Relaxed structures from a DFT study of these cases:
- an O vacancy with added 2 H near the interface of amorphous Al2O3 on bixbyite In2O3(001)
- an O vacancy near the interface of amorphous Al2O3 on bixbyite In2O3(001)

They can include metastable forms and reference structures, such as a clean host or a free molecule. Learned potentials proposed many of the starting structures, and made any amorphous part.

A periodic cell (Al44H2In48O137, charge +1, net moment 1 μB), relaxed in r2SCAN:
231
Lattice="10.1571 0 0 0 10.1571 0 0 0 26.5713" pbc="T T T"
O 6.684 4.122 0.084
O 2.112 4.562 0.181
O 3.887 9.337 0.33
In 0.167 4.953 1.002
In 2.609 7.72 0.979
In 0.202 9.802 1.077
In 7.947 2.715 1.173
In 2.735 2.771 1.186
In 5.285 5.409 1.168
In 7.616 7.72 1.182
In 5.241 0.493 1.31
O 9.309 1.232 2.08
O 1.192 6.414 2.123
O 6.321 9.075 2.141
O 4.246 3.974 2.2
O 3.984 6.747 2.308
O 1.708 9.135 2.415
O 8.809 4.16 2.477
O 6.75 6.29 2.495
O 9.079 8.645 2.471
O 3.648 1.303 2.552
O 6.512 1.717 2.589
O 1.392 3.621 2.598
In 7.832 0.113 3.345
In 2.673 5.212 3.311
In 10.01 2.686 3.685
In 0.482 7.738 3.668
In 5.511 7.717 3.669
In 4.929 2.654 3.766
In 2.659 0.134 4.006
In 7.794 5.213 4.043
O 4.003 8.7 4.74
O 1.361 1.705 4.821
O 6.457 3.66 4.812
O 9.102 6.798 4.793
O 6.789 9.17 4.845
O 8.761 1.271 4.854
O 3.667 4.12 4.887
O 1.734 6.338 4.862
O 9.219 4.025 5.249
O 6.327 6.42 5.225
O 1.252 9.101 5.209
O 4.104 1.317 5.273
In 0.16 0.492 6.229
In 2.697 2.694 6.232
In 7.788 2.691 6.232
In 5.231 4.887 6.239
In 0.16 5.575 6.228
In 2.679 7.762 6.218
In 7.758 7.768 6.214
In 5.235 9.953 6.21
O 6.347 1.355 7.169
O 1.279 4.041 7.199
O 4.108 6.431 7.189
O 9.187 9.113 7.168
O 8.737 6.354 7.547
O 3.645 9.199 7.533
O 1.724 1.274 7.574
O 9.126 1.723 7.636
O 6.809 4.122 7.55
O 1.341 6.81 7.639
O 6.415 8.741 7.618
O 4.036 3.657 7.661
In 7.758 0.161 8.403
In 2.693 5.239 8.435
In 0.506 2.701 8.764
In 5.582 2.702 8.774
In 4.869 7.791 8.754
In 9.956 7.784 8.762
In 2.686 0.166 9.104
In 7.773 5.25 9.094
O 6.425 6.832 9.838
O 6.8 1.285 9.933
O 4.02 1.74 9.922
O 9.124 3.67 9.859
O 1.335 8.761 9.879
O 8.729 9.214 9.934
O 1.721 4.129 9.978
O 3.642 6.384 9.961
O 6.37 4.07 10.3
O 9.198 6.44 10.327
O 4.096 9.157 10.31
O 1.258 1.366 10.352
In 5.201 0.541 11.32
In 2.684 2.689 11.342
In 7.796 2.72 11.271
In 0.15 4.889 11.297
In 5.261 5.619 11.285
In 2.687 7.828 11.294
In 7.733 7.798 11.287
In 0.123 10 11.303
O 4.14 4.05 12.17
O 6.286 9.143 12.228
O 1.245 6.44 12.327
O 9.186 1.38 12.368
O 6.428 1.829 12.619
O 8.765 4.132 12.634
O 6.806 6.374 12.618
O 4.035 6.896 12.685
O 9.101 8.773 12.652
O 1.686 9.197 12.655
O 3.631 1.33 12.843
O 1.379 3.668 12.758
In 7.674 0.147 13.422
In 2.742 5.29 13.385
In 4.941 2.781 13.831
In 0.415 7.737 13.801
In 9.996 2.75 13.906
In 5.509 7.768 13.936
In 7.893 5.326 14.16
In 2.558 0.093 14.259
O 3.947 4.383 14.825
O 8.943 6.99 14.897
O 6.971 8.983 14.877
O 4.149 9.092 15.014
O 1.071 1.435 15.058
O 6.731 3.604 15.063
O 8.677 1.143 15.191
O 5.8 1.293 15.18
O 2.102 6.322 15.226
O 9.375 4.187 15.338
O 6.162 6.207 15.297
O 1.12 8.924 15.441
Al 7.26 2.037 15.779
Al 7.975 8.07 15.929
Al 10.122 0.184 16.05
Al 4.76 0.219 16.07
Al 5.99 4.745 16.228
O 3.343 1.242 16.318
Al 3.101 5.006 16.279
O 1.666 3.927 16.398
Al 1.71 7.382 16.641
Al 1.894 2.149 16.734
Al 0.097 4.782 16.73
O 9.128 9.056 16.893
O 4.616 4.114 17.167
O 0.192 6.517 17.261
O 7.445 4.867 17.384
O 7.056 7.647 17.378
O 0.6 1.1 17.475
O 7.304 2.111 17.546
O 5.621 9.998 17.532
O 3.042 6.288 17.567
O 1.418 8.601 18.016
O 9.788 3.875 18.275
Al 9.813 8.083 18.314
Al 7.431 6.291 18.39
O 2.345 2.827 18.538
Al 8.002 3.495 18.459
Al 5.881 8.456 18.482
Al 4.075 3.232 18.587
Al 6.509 0.903 18.696
O 4.204 8.201 18.957
Al 0.828 0.544 19.12
O 5.923 6.49 19.24
Al 3.817 6.394 19.27
Al 2.598 8.692 19.305
O 4.984 1.86 19.39
O 8.748 6.925 19.437
Al 0.948 3.522 19.532
O 6.833 9.473 19.576
O 9.726 9.495 19.59
O 2.489 0.231 19.727
O 6.88 3.967 19.739
O 4.146 4.583 19.712
O 7.71 1.528 20.014
H 0.57 1.87 20.064
O 2.176 7.191 20.102
H 9.549 3.53 20.475
Al 5.86 5.303 20.63
Al 8.255 9.926 20.623
O 1.764 4.645 20.686
Al 3.905 0.994 20.758
Al 6.429 2.593 20.907
O 4.368 6.361 21.199
Al 8.466 6.815 21.245
Al 1.503 6.269 21.443
O 3.038 2.393 21.539
Al 3.55 4.192 21.475
O 5.513 1.203 21.715
Al 9.182 2.471 21.678
O 5.362 3.945 21.793
O 7.167 5.779 21.771
O 7.916 8.453 21.787
O 3.689 9.474 21.765
O 9.203 0.677 21.953
O 9.948 6.139 21.978
O 7.627 2.977 22.181
Al 3.952 7.727 22.186
O 2.31 7.28 22.733
O 0.175 3.344 22.753
O 1.479 0.921 23.012
Al 1.894 2.778 22.979
Al 6.756 4.235 23.128
O 2.805 4.437 23.096
Al 2.918 10.113 23.207
Al 6.978 8.359 23.32
Al 10.107 0.094 23.372
Al 9.862 4.978 23.421
Al 5.694 1.187 23.453
O 5.226 7.857 23.475
O 0.046 8.577 23.933
O 6.91 10.065 23.977
O 4.102 0.85 24.144
O 8.285 4.721 24.141
O 6.094 2.73 24.161
O 5.883 5.368 24.281
O 7.858 7.356 24.449
O 0.849 5.807 24.514
Al 1.704 7.591 24.475
O 2.54 9.203 24.618
O 9.463 1.053 24.783
O 1.786 2.972 24.756
Al 4.909 6.722 24.873
Al 2.478 4.774 24.966
O 3.181 6.655 25.247
Al 7.89 0.414 25.39
Al 7.41 5.725 25.368
Al 9.379 7.794 25.384
Al 0.495 2.161 25.599
O 4.277 4.374 25.662
Al 3.222 0.351 25.752
Al 5.516 2.992 25.78
O 6.017 6.83 26.315
O 0.865 8.001 26.275
O 8.56 9.19 26.322
O 6.851 1.374 26.416
O 4.245 1.859 26.493
O 8.782 6.343 26.533
O 1.588 1.036 26.551
O 9.662 3.212 26.555

A periodic cell (Al44H2In48O137, charge +2), relaxed in r2SCAN:
231
Lattice="10.1571 0 0 0 10.1571 0 0 0 26.5713" pbc="T T T"
O 1.743 4.279 0.014
O 8.808 6.365 0.025
O 6.452 4.085 0.136
O 3.802 9.583 0.303
In 2.668 7.907 1.011
In 7.787 2.698 1.144
In 0.025 4.928 1.117
In 0.149 9.886 1.053
In 5.245 0.6 1.236
In 2.651 2.775 1.192
In 7.581 7.79 1.165
In 5.339 5.479 1.3
O 9.277 1.266 2.083
O 1.212 6.447 2.06
O 6.263 9.126 2.134
O 4.12 4.07 2.173
O 3.988 6.844 2.333
O 1.667 9.239 2.408
O 3.607 1.369 2.521
O 8.683 4.135 2.504
O 6.781 6.37 2.545
O 9.051 8.687 2.468
O 6.449 1.758 2.622
O 1.312 3.675 2.606
In 7.786 0.138 3.332
In 2.629 5.266 3.307
In 0.453 7.769 3.631
In 4.864 2.708 3.747
In 9.947 2.692 3.681
In 5.502 7.785 3.691
In 2.637 0.18 4.003
In 7.761 5.234 4.083
O 1.322 1.73 4.814
O 6.405 3.683 4.817
O 1.695 6.375 4.848
O 9.088 6.817 4.791
O 3.971 8.742 4.754
O 8.718 1.278 4.856
O 3.622 4.153 4.883
O 6.769 9.2 4.86
O 6.294 6.447 5.246
O 1.224 9.118 5.193
O 4.076 1.347 5.261
O 9.182 4.034 5.262
In 0.129 0.495 6.212
In 2.663 2.709 6.221
In 7.75 2.692 6.224
In 5.197 4.899 6.238
In 0.137 5.586 6.216
In 2.646 7.784 6.209
In 7.74 7.78 6.212
In 5.203 9.973 6.211
O 6.319 1.355 7.178
O 1.249 4.046 7.193
O 4.072 6.437 7.19
O 9.174 9.11 7.178
O 6.775 4.118 7.548
O 8.714 6.353 7.546
O 3.628 9.197 7.54
O 1.705 1.266 7.566
O 9.095 1.714 7.627
O 1.323 6.811 7.635
O 6.396 8.745 7.624
O 4.006 3.655 7.659
In 7.745 0.149 8.395
In 2.667 5.235 8.422
In 0.491 2.679 8.741
In 4.859 7.777 8.741
In 5.551 2.687 8.761
In 9.936 7.769 8.755
In 2.665 0.146 9.096
In 7.758 5.225 9.076
O 9.105 3.636 9.833
O 6.405 6.805 9.842
O 6.773 1.246 9.934
O 4.013 1.703 9.921
O 1.325 8.73 9.887
O 8.708 9.192 9.948
O 1.718 4.098 9.964
O 3.638 6.351 9.968
O 6.358 4.035 10.292
O 9.177 6.413 10.323
O 4.091 9.128 10.314
O 1.242 1.336 10.351
In 7.774 2.66 11.239
In 5.203 0.501 11.32
In 2.684 2.647 11.316
In 0.134 4.849 11.251
In 5.245 5.574 11.264
In 2.699 7.794 11.283
In 7.717 7.765 11.27
In 0.118 9.952 11.292
O 4.153 3.991 12.176
O 1.252 6.391 12.284
O 6.269 9.091 12.265
O 9.153 1.294 12.352
O 6.43 1.784 12.644
O 8.748 4.059 12.57
O 6.793 6.33 12.619
O 1.359 3.614 12.717
O 4.022 6.845 12.726
O 9.101 8.69 12.672
O 1.704 9.161 12.662
O 3.648 1.28 12.847
In 2.726 5.213 13.317
In 7.659 0.067 13.447
In 9.994 2.644 13.832
In 0.453 7.716 13.752
In 4.931 2.709 13.864
In 5.541 7.683 13.961
In 7.844 5.208 14.078
In 2.626 0.037 14.26
O 3.815 4.308 14.81
O 7.113 8.77 14.874
O 1.088 1.364 14.992
O 9.129 6.72 15.016
O 6.71 3.497 15.098
O 4.159 8.944 15.09
O 5.833 1.105 15.185
O 8.693 1.059 15.184
O 9.382 4.122 15.212
O 1.733 6.214 15.169
O 6.257 6.104 15.333
O 1.19 8.861 15.449
Al 7.257 1.92 15.766
Al 0.261 5.351 15.896
Al 10.142 0.11 16.01
Al 8.071 7.89 16
Al 4.779 0.08 16.144
O 3.372 1.173 16.249
Al 6.143 4.678 16.327
Al 3.104 4.797 16.348
O 1.546 3.896 16.389
Al 1.759 7.432 16.641
Al 1.901 2.099 16.658
O 9.212 8.96 16.896
O 4.67 4.039 17.113
O 0.248 6.543 17.268
O 0.66 1.013 17.397
O 7.268 1.993 17.522
O 7.546 4.725 17.488
O 2.935 6.187 17.482
O 7.212 7.478 17.49
O 5.61 9.806 17.64
H 10.13 3.733 17.752
O 1.547 8.603 18.087
Al 9.915 7.949 18.358
O 2.476 2.761 18.452
Al 4.197 3.171 18.566
Al 7.961 3.274 18.59
Al 7.646 6.139 18.553
Al 6.554 0.793 18.691
O 9.793 3.59 18.654
Al 5.976 8.229 18.654
Al 0.966 0.302 18.97
O 4.251 7.838 18.995
Al 3.302 6.104 19.332
O 5.11 1.823 19.366
Al 2.774 8.618 19.403
O 2.676 0.183 19.649
O 4.355 4.577 19.622
O 6.352 6.653 19.594
O 9.013 6.753 19.555
O 9.813 9.328 19.579
Al 1.203 3.319 19.676
O 6.945 9.48 19.653
H 0.581 1.595 19.818
O 6.926 4.022 19.803
O 7.891 1.763 19.896
O 2.008 4.869 20.185
O 2.134 7.27 20.304
Al 3.998 0.983 20.706
Al 5.929 5.356 20.713
Al 8.409 9.482 20.678
Al 6.44 2.655 20.947
Al 9.02 2.101 21.313
O 3.061 2.45 21.323
O 0.325 3.091 21.301
O 4.297 6.2 21.316
Al 3.685 4.238 21.392
Al 8.641 6.561 21.355
O 5.573 1.22 21.694
Al 1.692 6.086 21.655
O 5.406 3.913 21.829
O 7.985 8.185 21.839
O 3.751 9.463 21.77
O 9.145 0.437 21.904
O 7.308 5.587 21.88
O 10.115 5.906 22.143
O 7.756 2.885 22.184
Al 3.986 7.686 22.246
Al 1.633 2.838 22.523
O 2.414 4.563 22.632
O 1.444 1.011 22.893
O 2.401 7.287 22.903
Al 2.925 0.075 23.131
Al 6.987 4.212 23.178
Al 10.111 0.112 23.38
Al 6.976 8.243 23.367
Al 5.738 1.209 23.458
O 5.242 7.713 23.52
Al 10.071 4.966 23.72
O 0.099 8.618 23.944
O 6.874 9.996 23.946
O 4.071 1.042 24.036
O 0.717 3.345 24.024
O 6.169 2.739 24.191
O 8.46 4.671 24.255
O 6.136 5.355 24.26
O 7.972 7.348 24.477
Al 1.739 7.839 24.539
O 2.531 9.419 24.581
O 9.377 1.063 24.72
O 0.874 6.085 24.727
Al 4.892 6.428 24.918
O 4.066 4.684 25.312
Al 2.401 5.262 25.344
Al 7.862 0.342 25.373
Al 7.5 5.781 25.353
Al 9.464 7.791 25.427
Al 0.27 2.376 25.462
O 3.165 6.933 25.521
Al 5.25 3.355 25.561
Al 3.201 0.586 25.677
O 1.561 1.352 26.288
O 6.034 6.785 26.325
O 0.89 8.226 26.331
O 8.579 9.16 26.306
O 4.204 2.082 26.387
O 6.889 1.168 26.515
O 9.434 3.248 26.566

A periodic cell (Al44H2In48O137, charge +2), relaxed in r2SCAN:
231
Lattice="10.1571 0 0 0 10.1571 0 0 0 26.5713" pbc="T T T"
O 8.85 6.382 0.043
O 6.487 4.112 0.117
O 1.823 4.347 0.075
O 3.838 9.633 0.302
In 2.72 7.945 1.018
In 7.837 2.721 1.127
In 0.068 4.948 1.133
In 0.178 9.902 1.058
In 5.289 0.64 1.227
In 2.694 2.792 1.193
In 7.611 7.813 1.163
In 5.384 5.5 1.313
O 9.312 1.286 2.083
O 1.245 6.474 2.076
O 6.29 9.148 2.132
O 4.161 4.094 2.181
O 4.025 6.866 2.343
O 1.7 9.263 2.41
O 3.643 1.389 2.523
O 8.714 4.15 2.5
O 9.079 8.708 2.473
O 6.487 1.788 2.62
O 1.348 3.686 2.62
O 6.82 6.394 2.551
In 7.809 0.158 3.33
In 2.66 5.285 3.312
In 0.477 7.783 3.636
In 9.976 2.704 3.685
In 5.53 7.806 3.695
In 4.894 2.722 3.752
In 2.665 0.197 4.006
In 7.785 5.245 4.086
O 1.344 1.737 4.823
O 6.429 3.697 4.825
O 9.11 6.829 4.797
O 3.992 8.754 4.762
O 8.741 1.29 4.858
O 3.645 4.163 4.89
O 1.717 6.383 4.857
O 6.792 9.216 4.864
O 6.311 6.457 5.249
O 1.246 9.129 5.196
O 4.099 1.359 5.266
O 9.202 4.043 5.265
In 0.145 0.499 6.215
In 2.68 2.717 6.226
In 7.767 2.699 6.228
In 5.214 4.91 6.245
In 0.155 5.595 6.221
In 2.662 7.79 6.215
In 7.756 7.788 6.216
In 5.218 9.979 6.217
O 6.334 1.36 7.183
O 1.261 4.05 7.201
O 4.083 6.441 7.199
O 9.189 9.115 7.185
O 3.639 9.203 7.549
O 1.717 1.272 7.574
O 9.106 1.716 7.631
O 6.785 4.118 7.555
O 8.723 6.354 7.552
O 1.335 6.817 7.644
O 6.406 8.747 7.63
O 4.017 3.661 7.669
In 7.756 0.15 8.4
In 2.673 5.236 8.431
In 0.497 2.68 8.747
In 4.864 7.779 8.748
In 5.556 2.685 8.767
In 9.939 7.765 8.762
In 2.665 0.143 9.103
In 7.761 5.224 9.083
O 9.106 3.63 9.843
O 6.404 6.799 9.848
O 6.776 1.242 9.939
O 4.014 1.7 9.931
O 1.323 8.727 9.898
O 1.718 4.093 9.977
O 3.639 6.349 9.976
O 8.707 9.185 9.956
O 6.357 4.031 10.302
O 9.175 6.407 10.331
O 4.083 9.122 10.325
O 1.236 1.328 10.361
In 7.775 2.656 11.247
In 5.202 0.491 11.32
In 2.674 2.638 11.324
In 0.129 4.84 11.264
In 5.24 5.569 11.272
In 2.688 7.785 11.293
In 7.712 7.753 11.278
In 0.113 9.94 11.304
O 4.138 3.985 12.182
O 1.246 6.38 12.281
O 6.261 9.08 12.268
O 9.153 1.284 12.37
O 6.43 1.768 12.643
O 8.745 4.052 12.584
O 6.78 6.318 12.63
O 1.363 3.599 12.748
O 4.008 6.839 12.734
O 9.088 8.682 12.68
O 1.678 9.137 12.686
O 3.626 1.274 12.861
In 2.718 5.21 13.336
In 7.653 0.048 13.452
In 9.987 2.628 13.846
In 4.93 2.708 13.837
In 0.418 7.672 13.773
In 5.523 7.68 13.967
In 7.845 5.21 14.1
In 2.6 0.02 14.269
O 3.914 4.369 14.818
O 7.061 8.797 14.906
O 1.063 1.334 15.048
O 9.06 6.745 14.995
O 6.683 3.503 15.09
O 1.671 6.177 15.145
O 4.133 8.947 15.09
O 8.663 1.048 15.205
O 5.776 1.123 15.176
O 9.373 4.094 15.226
O 6.242 6.129 15.356
O 1.173 8.845 15.476
Al 7.214 1.916 15.752
Al 10.106 0.087 16.036
Al 0.314 5.204 15.985
Al 8.02 7.869 15.999
Al 4.759 0.074 16.151
O 3.341 1.141 16.331
O 1.616 3.847 16.343
Al 6.067 4.675 16.305
Al 3.139 4.772 16.334
Al 1.713 7.413 16.618
Al 1.881 2.065 16.693
O 9.192 8.925 16.902
O 4.625 4.036 17.195
O 0.231 6.492 17.256
O 2.918 6.19 17.405
O 0.588 1.017 17.47
O 7.194 1.993 17.5
O 7.462 4.729 17.47
O 7.212 7.465 17.525
O 5.613 9.806 17.628
H 9.92 2.53 18.043
O 1.517 8.533 18.147
Al 9.857 7.866 18.35
O 2.355 2.793 18.526
Al 7.843 3.292 18.544
O 9.692 3.369 18.519
Al 7.57 6.1 18.584
Al 5.974 8.237 18.645
Al 6.501 0.806 18.703
Al 4.094 3.18 18.656
O 4.249 7.831 18.868
Al 0.871 0.218 19.051
Al 3.186 6.11 19.228
O 5.03 1.807 19.356
Al 2.837 8.67 19.378
Al 1.079 3.625 19.527
O 8.99 6.647 19.548
O 6.322 6.678 19.645
O 9.745 9.189 19.603
O 2.608 0.21 19.697
O 4.15 4.59 19.737
O 6.897 9.485 19.669
O 6.886 4.073 19.799
H 0.193 1.376 19.905
O 7.802 1.772 19.856
O 1.669 5.215 19.889
O 2.434 7.37 20.464
Al 8.355 9.455 20.696
Al 4.045 0.993 20.755
Al 6.006 5.417 20.83
Al 6.557 2.659 20.987
Al 9.138 2.045 21.145
O 0.425 3.111 21.145
Al 8.685 6.569 21.361
O 3.21 2.451 21.467
Al 3.868 4.253 21.564
Al 1.696 6.149 21.614
O 4.478 6.124 21.57
O 5.671 1.222 21.692
O 7.969 8.162 21.849
O 3.815 9.507 21.789
O 9.119 0.417 21.886
O 5.554 3.884 21.887
O 7.409 5.57 21.925
O 7.942 2.904 22.123
O 10.151 5.965 22.165
Al 3.991 7.689 22.238
Al 1.666 2.85 22.421
O 2.363 4.611 22.399
O 1.441 1.018 22.833
O 2.429 7.294 22.951
Al 2.946 0.123 23.125
Al 7.123 4.177 23.195
Al 10.115 0.121 23.348
Al 6.995 8.241 23.397
Al 5.787 1.195 23.458
O 5.262 7.744 23.554
Al 10.144 4.996 23.722
O 0.123 8.638 23.947
O 4.116 1.071 24.034
O 0.808 3.372 23.971
O 6.916 9.992 23.963
O 6.278 2.714 24.186
O 8.547 4.67 24.288
O 6.205 5.314 24.277
O 8.007 7.344 24.492
Al 1.778 7.882 24.557
O 2.553 9.47 24.58
O 9.416 1.086 24.702
O 0.926 6.105 24.752
Al 4.943 6.433 24.882
O 4.06 4.689 25.15
Al 7.91 0.363 25.371
Al 0.318 2.398 25.417
Al 2.444 5.329 25.403
Al 7.55 5.773 25.377
Al 9.498 7.806 25.43
Al 5.3 3.408 25.496
O 3.226 6.968 25.575
Al 3.248 0.633 25.669
O 1.617 1.406 26.265
O 6.066 6.782 26.319
O 0.929 8.251 26.333
O 8.619 9.177 26.307
O 4.262 2.138 26.371
O 6.949 1.181 26.527
O 9.509 3.265 26.556

A periodic cell (Al44H2In48O137, charge +2), relaxed in r2SCAN:
231
Lattice="10.1571 0 0 0 10.1571 0 0 0 26.5713" pbc="T T T"
O 9.437 3.26 0.006
O 1.749 4.296 0.032
O 8.81 6.378 0.034
O 6.455 4.097 0.145
O 3.805 9.594 0.316
In 2.671 7.917 1.023
In 0.029 4.94 1.13
In 0.152 9.897 1.065
In 5.248 0.611 1.248
In 7.789 2.709 1.155
In 2.654 2.787 1.204
In 7.585 7.802 1.177
In 5.343 5.49 1.312
O 9.279 1.276 2.092
O 1.215 6.459 2.072
O 6.267 9.136 2.145
O 4.125 4.08 2.184
O 3.991 6.854 2.345
O 1.671 9.25 2.418
O 3.611 1.38 2.531
O 8.686 4.145 2.514
O 9.055 8.698 2.478
O 6.453 1.769 2.632
O 1.316 3.686 2.618
O 6.785 6.38 2.555
In 7.789 0.148 3.343
In 2.634 5.277 3.319
In 0.457 7.779 3.643
In 9.951 2.701 3.693
In 5.507 7.794 3.703
In 4.869 2.717 3.759
In 2.642 0.19 4.014
In 7.765 5.244 4.094
O 1.326 1.739 4.825
O 6.41 3.692 4.828
O 9.092 6.826 4.801
O 3.975 8.751 4.764
O 8.723 1.287 4.865
O 3.627 4.163 4.894
O 1.699 6.384 4.858
O 6.774 9.209 4.87
O 1.23 9.127 5.203
O 4.081 1.355 5.271
O 9.187 4.043 5.272
O 6.298 6.456 5.256
In 0.134 0.503 6.222
In 2.668 2.717 6.232
In 7.755 2.7 6.236
In 5.202 4.908 6.25
In 0.143 5.594 6.227
In 2.652 7.792 6.22
In 7.745 7.788 6.223
In 5.208 9.981 6.223
O 6.325 1.363 7.187
O 1.255 4.054 7.204
O 4.078 6.446 7.201
O 9.179 9.118 7.187
O 1.711 1.273 7.577
O 9.101 1.721 7.637
O 6.781 4.126 7.558
O 8.719 6.361 7.555
O 1.329 6.818 7.645
O 6.401 8.752 7.634
O 3.634 9.204 7.551
O 4.012 3.663 7.67
In 7.751 0.156 8.406
In 2.673 5.243 8.433
In 0.498 2.684 8.752
In 5.557 2.695 8.771
In 4.864 7.784 8.753
In 9.942 7.776 8.764
In 2.671 0.152 9.107
In 7.765 5.232 9.086
O 9.113 3.644 9.839
O 6.779 1.254 9.943
O 4.02 1.709 9.93
O 6.412 6.811 9.851
O 1.332 8.735 9.896
O 1.726 4.102 9.975
O 3.643 6.358 9.979
O 8.715 9.197 9.956
O 6.365 4.042 10.302
O 9.187 6.419 10.332
O 4.096 9.136 10.326
O 1.249 1.34 10.363
In 7.784 2.668 11.246
In 5.21 0.509 11.331
In 2.692 2.651 11.328
In 0.147 4.856 11.26
In 5.254 5.582 11.275
In 2.702 7.801 11.295
In 7.725 7.769 11.28
In 0.127 9.952 11.304
O 4.159 3.997 12.18
O 1.261 6.395 12.298
O 6.278 9.098 12.268
O 9.162 1.298 12.355
O 8.766 4.063 12.572
O 6.801 6.332 12.631
O 6.443 1.79 12.653
O 1.382 3.62 12.736
O 4.032 6.858 12.732
O 9.106 8.695 12.681
O 1.704 9.159 12.677
O 3.659 1.292 12.862
In 2.741 5.224 13.33
In 7.669 0.073 13.455
In 10.011 2.635 13.831
In 0.446 7.705 13.775
In 4.953 2.73 13.865
In 5.549 7.697 13.962
In 7.889 5.226 14.084
In 2.631 0.038 14.269
O 3.935 4.41 14.807
O 7.096 8.803 14.89
O 1.086 1.345 14.994
O 9.122 6.74 15.018
O 6.742 3.528 15.097
O 4.175 8.968 15.094
O 8.693 1.054 15.194
O 5.832 1.154 15.209
O 9.412 4.11 15.208
O 1.742 6.203 15.188
O 6.331 6.163 15.369
O 1.198 8.846 15.465
Al 7.277 1.948 15.774
Al 10.137 0.089 16.012
Al 0.346 5.237 15.952
Al 8.023 7.861 15.995
Al 4.784 0.108 16.15
O 3.368 1.183 16.268
O 1.644 3.881 16.329
Al 6.158 4.704 16.316
Al 3.169 4.815 16.341
Al 1.893 2.102 16.672
Al 1.752 7.412 16.65
O 9.208 8.918 16.889
O 4.698 4.048 17.127
O 0.257 6.465 17.31
O 0.647 1.006 17.395
O 7.288 2.034 17.531
O 7.544 4.769 17.502
O 2.952 6.19 17.494
O 7.176 7.521 17.523
O 5.609 9.847 17.654
O 1.522 8.581 18.093
Al 9.898 7.939 18.352
O 2.464 2.771 18.469
H 9.894 4.74 18.525
Al 4.189 3.188 18.574
Al 7.966 3.326 18.602
Al 7.579 6.175 18.575
Al 6.56 0.835 18.696
Al 5.952 8.281 18.677
O 9.77 3.804 18.774
Al 0.925 0.32 18.978
O 4.228 7.882 19.01
Al 3.296 6.124 19.348
O 5.101 1.841 19.375
Al 2.739 8.637 19.416
O 4.337 4.592 19.635
O 6.319 6.702 19.637
O 8.994 6.733 19.552
O 9.793 9.326 19.58
O 2.62 0.203 19.677
H 0.472 1.659 19.738
Al 1.196 3.335 19.686
O 6.934 9.524 19.675
O 6.895 4.058 19.804
O 7.898 1.813 19.892
O 1.99 4.889 20.194
O 2.119 7.285 20.32
Al 3.992 0.997 20.716
Al 5.914 5.38 20.736
Al 8.4 9.497 20.691
Al 6.436 2.684 20.953
Al 9.024 2.128 21.316
O 3.065 2.461 21.342
O 0.35 3.079 21.331
O 4.279 6.216 21.325
Al 3.679 4.248 21.403
Al 8.637 6.567 21.367
O 5.576 1.242 21.7
Al 1.69 6.098 21.672
O 5.399 3.934 21.845
O 7.988 8.195 21.846
O 3.752 9.481 21.775
O 9.145 0.458 21.903
O 7.3 5.604 21.895
O 7.758 2.912 22.184
O 10.112 5.913 22.152
Al 3.981 7.704 22.255
Al 1.644 2.845 22.548
O 2.414 4.577 22.644
O 1.447 1.018 22.912
O 2.398 7.305 22.915
Al 2.928 0.086 23.144
Al 6.988 4.226 23.192
Al 10.108 0.127 23.386
Al 6.976 8.254 23.376
Al 5.74 1.223 23.463
O 5.241 7.724 23.526
Al 10.074 4.974 23.734
O 4.075 1.055 24.045
O 0.727 3.359 24.046
O 0.1 8.635 23.954
O 6.876 10.008 23.951
O 6.173 2.751 24.199
O 8.462 4.683 24.267
O 6.138 5.368 24.272
O 7.973 7.361 24.485
Al 1.74 7.852 24.553
O 2.541 9.427 24.594
O 9.375 1.078 24.727
O 0.877 6.097 24.736
Al 4.893 6.439 24.929
O 4.066 4.693 25.317
Al 7.861 0.354 25.381
Al 2.402 5.273 25.355
Al 7.502 5.793 25.365
Al 9.464 7.806 25.436
Al 0.271 2.384 25.476
O 3.167 6.943 25.533
Al 5.252 3.366 25.571
Al 3.205 0.597 25.69
O 1.562 1.361 26.3
O 6.035 6.797 26.335
O 0.891 8.238 26.339
O 8.579 9.173 26.316
O 4.205 2.093 26.397
O 6.889 1.181 26.523
